Relaxed structures from a DFT study of N on P's site next to a vacancy of P in GaP (F-43m)

They can include metastable forms and reference structures, such as a clean host or a free molecule. Learned potentials proposed many of the starting structures, and made any amorphous part.

A periodic cell (Ga128NP126, charge +1), relaxed in r2SCAN:
255
Lattice="-10.9039 10.9039 10.9039 10.9039 -10.9039 10.9039 10.9039 10.9039 -10.9039" pbc="T T T"
Ga 8.184 10.899 -8.179
P 9.545 9.533 -6.812
P 6.82 12.265 -6.816
Ga 13.629 8.159 -5.461
Ga 5.455 10.903 -5.455
Ga 5.449 5.479 -5.425
Ga 8.177 8.178 -5.443
Ga 10.904 10.9 -5.449
P 6.809 4.101 -4.077
P 9.541 6.813 -4.087
P 14.991 6.752 -4.144
P 12.27 9.53 -4.094
P 6.812 9.551 -4.076
P 4.092 12.269 -4.091
P 9.538 12.267 -4.081
P 4.095 6.864 -4.044
Ga 13.627 5.404 -2.774
Ga 5.448 2.731 -2.719
Ga 10.901 2.737 -2.723
Ga 2.727 5.484 -2.703
Ga 8.17 5.467 -2.717
Ga 10.904 8.175 -2.725
Ga 5.445 8.255 -2.654
Ga 2.751 10.897 -2.718
Ga 8.17 10.906 -2.708
Ga 5.479 13.619 -2.745
P 12.262 1.365 -1.363
P 4.086 4.1 -1.356
P 9.536 4.098 -1.361
P 14.983 4.08 -1.371
P 12.27 6.787 -1.393
P 9.542 9.546 -1.359
P 1.359 12.241 -1.358
P 4.124 15.003 -1.38
P 6.806 6.838 -1.348
P 1.377 6.87 -1.324
P 6.813 12.293 -1.337
P 1.361 17.688 -1.334
P 4.123 9.686 -1.234
Ga 2.629 13.753 -0.137
Ga -0.001 0 0.001
Ga 10.904 0.004 0.005
Ga 16.361 0.001 0.001
Ga 2.723 2.729 -0.001
Ga 8.176 2.731 0.002
Ga 13.623 2.725 0.003
Ga 19.073 2.73 -0.014
Ga 16.35 5.446 -0.008
Ga 0.006 5.466 -0.001
Ga 5.447 5.466 0.006
Ga 10.894 5.464 -0.001
Ga 8.151 8.218 0.006
Ga 13.63 8.16 -0.019
Ga 2.758 8.252 0.042
Ga 0 16.304 0.03
Ga 2.727 19.075 0.008
Ga 5.395 11.194 0.229
P 6.798 14.946 1.345
P 12.261 -1.367 1.367
P 4.091 1.363 1.358
P 9.536 1.364 1.367
P 14.992 1.362 1.365
P 20.438 1.365 1.355
P 1.361 4.094 1.362
P 6.81 4.099 1.364
P 12.258 4.095 1.363
P 4.08 6.834 1.374
P 9.525 6.84 1.361
P 14.991 6.81 1.358
P 12.273 9.532 1.352
P 1.348 9.626 1.42
P 6.782 9.612 1.371
P -1.333 12.265 1.433
P -1.349 17.695 1.376
P 4.088 17.703 1.364
P 1.362 20.441 1.365
P 1.375 14.889 1.451
Ga 5.374 13.367 2.436
Ga 2.728 -0.002 2.725
Ga 8.176 -0.004 2.73
Ga 13.631 -0.006 2.728
Ga -0.002 2.725 2.721
Ga 5.451 2.729 2.723
Ga 10.895 2.733 2.727
Ga 16.359 2.725 2.725
Ga 13.63 5.449 2.725
Ga -2.727 5.456 2.728
Ga 2.72 5.456 2.728
Ga 8.159 5.479 2.724
Ga -0.026 8.183 2.744
Ga 5.419 8.235 2.705
Ga 10.911 8.177 2.724
Ga 8.199 10.893 2.745
Ga -2.692 16.312 2.735
Ga 2.754 16.316 2.73
Ga 0.013 19.069 2.733
Ga 0.133 13.43 2.915
Ga 2.307 10.883 3.154
P 4.048 14.775 3.949
P 6.78 12.253 4.034
P 12.267 -4.088 4.095
P 4.087 -1.37 4.087
P 9.528 -1.379 4.095
P 15.001 -1.37 4.089
P 1.363 1.363 4.089
P 6.813 1.363 4.09
P 12.262 1.362 4.088
P -1.361 4.091 4.086
P 4.089 4.094 4.086
P 9.526 4.104 4.085
P 15.001 4.093 4.089
P -4.071 6.838 4.09
P 1.36 6.826 4.089
P 12.269 6.812 4.089
P 6.784 6.859 4.083
P 9.56 9.535 4.098
P -1.327 9.601 4.098
P 4.037 9.619 4.105
N 1.308 12.245 4.135
P -4.095 12.27 4.097
P -1.307 14.929 4.101
P -4.065 17.698 4.094
P 1.374 17.686 4.082
Ga 2.559 13.452 5.28
Ga 8.156 -2.756 5.447
Ga 5.449 -0.004 5.45
Ga -2.719 2.724 5.45
Ga 8.174 2.732 5.45
Ga 13.633 2.725 5.445
Ga -5.439 5.462 5.447
Ga 5.45 5.464 5.445
Ga 10.897 5.456 5.448
Ga 0.091 11.058 5.36
Ga 8.153 13.62 5.414
Ga 5.402 16.228 5.373
Ga 10.901 -5.454 5.453
Ga 13.632 -2.723 5.459
Ga 10.902 -0.007 5.453
Ga 2.732 2.726 5.451
Ga 0 5.453 5.451
Ga -2.704 8.21 5.459
Ga 2.708 8.182 5.474
Ga 8.179 8.185 5.452
Ga 13.626 8.178 5.454
Ga 5.458 10.929 5.467
Ga -2.738 13.642 5.462
Ga -0.003 16.345 5.46
P 1.36 14.923 6.746
P 12.269 -6.796 6.831
P 9.537 -4.092 6.817
P 6.808 -1.376 6.809
P 12.273 -1.357 6.826
P 4.096 1.363 6.819
P 9.537 1.357 6.815
P -4.078 4.098 6.808
P 1.371 4.093 6.809
P 6.813 4.095 6.814
P 12.265 4.086 6.811
P -6.809 6.816 6.815
P -1.357 6.826 6.809
P 4.091 6.826 6.815
P 9.537 6.813 6.819
P -4.09 9.548 6.815
P 6.813 9.547 6.812
P 12.268 9.531 6.831
P 1.355 9.602 6.774
P -6.819 12.271 6.823
P -1.339 12.288 6.789
P 4.021 12.263 6.761
P 9.528 12.269 6.799
P 6.799 14.968 6.792
Ga 5.442 -2.764 8.145
Ga 5.41 13.625 8.142
Ga 8.165 -5.462 8.162
Ga 10.905 -2.723 8.181
Ga 2.728 -0.007 8.172
Ga 8.167 -0.005 8.177
Ga 0.012 2.725 8.171
Ga 5.46 2.728 8.186
Ga 10.894 2.733 8.169
Ga -2.715 5.458 8.175
Ga 2.725 5.459 8.177
Ga 8.175 5.452 8.182
Ga 13.618 5.461 8.165
Ga -5.449 8.18 8.182
Ga -0.005 8.212 8.153
Ga 5.455 8.186 8.182
Ga 10.901 8.164 8.193
Ga -8.179 10.903 8.186
Ga -2.707 10.902 8.16
Ga 2.728 10.904 8.182
Ga 8.177 10.908 8.177
P 12.26 -9.538 9.538
P 9.539 -6.806 9.536
P 6.809 -4.099 9.53
P 4.092 -1.385 9.52
P 9.537 -1.361 9.543
P 1.37 1.36 9.537
P -1.336 4.105 9.526
P 4.091 4.094 9.541
P -4.083 6.816 9.538
P 1.366 6.844 9.522
P 6.816 6.814 9.544
P -6.815 9.537 9.546
P -1.362 9.547 9.541
P 4.09 9.545 9.544
P 9.54 9.538 9.544
P -4.076 12.269 9.53
P 6.794 12.271 9.519
P 6.83 1.363 9.56
P 9.538 4.075 9.551
Ga 8.165 -2.727 10.897
Ga 0.005 0.004 10.906
Ga 5.444 -0.008 10.895
Ga 10.86 0.013 10.923
Ga -2.694 2.749 10.881
Ga 2.726 2.728 10.902
Ga 8.195 2.725 10.944
Ga -5.428 5.457 10.916
Ga 0.011 5.471 10.894
Ga 5.453 5.453 10.908
Ga -2.723 8.177 10.905
Ga 2.728 8.183 10.907
Ga 8.187 8.166 10.908
Ga -5.443 10.902 10.9
P 6.814 -6.812 12.263
P 9.539 -4.079 12.263
P 6.806 -1.366 12.264
P -1.36 1.365 12.265
P 4.088 1.363 12.266
P 1.367 4.098 12.262
P 6.814 4.086 12.278
P -1.375 6.8 12.267
P 4.091 6.815 12.27
P -4.089 9.535 12.269
P 6.823 9.534 12.268
Ga 5.446 -2.728 13.629
Ga 2.724 -0.002 13.628
Ga 8.158 -0.008 13.634
Ga 0.005 2.725 13.624
Ga 5.443 2.729 13.642
Ga -2.746 5.419 13.625
Ga 2.726 5.455 13.635
Ga -5.455 8.167 13.63
Ga -0.009 8.168 13.633
Ga 5.467 8.165 13.633
P 4.087 -1.364 14.995
P 1.368 1.366 14.998
P -1.364 4.082 14.988
P 4.09 4.106 15.011
P -4.123 6.765 14.984
Ga 0.008 -0.001 16.366
Ga 5.443 0.005 16.36
Ga 2.724 2.737 16.367
Ga -0.008 2.731 19.074
